Relaxed crystal structures

HfZrOs2 (P4/mmm), relaxed in r2SCAN:
{"group": "P4/mmm", "cell": {"a": 4.61, "c": 3.257}, "sites": [["Hf", "1a", 0, 0, 0], ["Zr", "1c", 0.5, 0.5, 0], ["Os", "2e", 0, 0.5, 0.5]]}

Hf8ReOs7 (Pm-3m), relaxed in r2SCAN:
{"group": "Pm-3m", "cell": {"a": 6.493}, "sites": [["Re", "1a", 0, 0, 0], ["Os", "1b", 0.5, 0.5, 0.5], ["Os", "3c", 0, 0.5, 0.5], ["Os", "3d", 0.5, 0, 0], ["Hf", "8g", 0.2494, 0.2494, 0.2494]]}

ScHf7Os8 (Pm-3m), relaxed in r2SCAN:
{"group": "Pm-3m", "cell": {"a": 6.478}, "sites": [["Sc", "1a", 0, 0, 0], ["Hf", "1b", 0.5, 0.5, 0.5], ["Hf", "3c", 0, 0.5, 0.5], ["Hf", "3d", 0.5, 0, 0], ["Os", "8g", 0.2507, 0.2507, 0.2507]]}

ScHf3Os4 (Im-3m), relaxed in r2SCAN:
{"group": "Im-3m", "cell": {"a": 6.464}, "sites": [["Sc", "2a", 0, 0, 0], ["Hf", "6b", 0, 0.5, 0.5], ["Os", "8c", 0.25, 0.25, 0.25]]}

LuHf7Os8 (Pm-3m), relaxed in r2SCAN:
{"group": "Pm-3m", "cell": {"a": 6.505}, "sites": [["Lu", "1a", 0, 0, 0], ["Hf", "1b", 0.5, 0.5, 0.5], ["Hf", "3c", 0, 0.5, 0.5], ["Hf", "3d", 0.5, 0, 0], ["Os", "8g", 0.2527, 0.2527, 0.2527]]}

ScHf7Os8 (I4/mmm), relaxed in r2SCAN:
{"group": "I4/mmm", "cell": {"a": 6.478, "c": 12.96}, "sites": [["Sc", "2a", 0, 0, 0], ["Hf", "2b", 0, 0, 0.5], ["Hf", "4c", 0, 0.5, 0], ["Hf", "4d", 0, 0.5, 0.25], ["Hf", "4e", 0, 0, 0.2491], ["Os", "16m", 0.2511, 0.2511, 0.1254]]}

ScHf7Os8 (P4/mmm), relaxed in r2SCAN:
{"group": "P4/mmm", "cell": {"a": 9.162, "c": 3.24}, "sites": [["Sc", "1a", 0, 0, 0], ["Hf", "1c", 0.5, 0.5, 0], ["Hf", "2f", 0, 0.5, 0], ["Hf", "4j", 0.2482, 0.2482, 0], ["Os", "4m", 0.2525, 0, 0.5], ["Os", "4o", 0.2509, 0.5, 0.5]]}
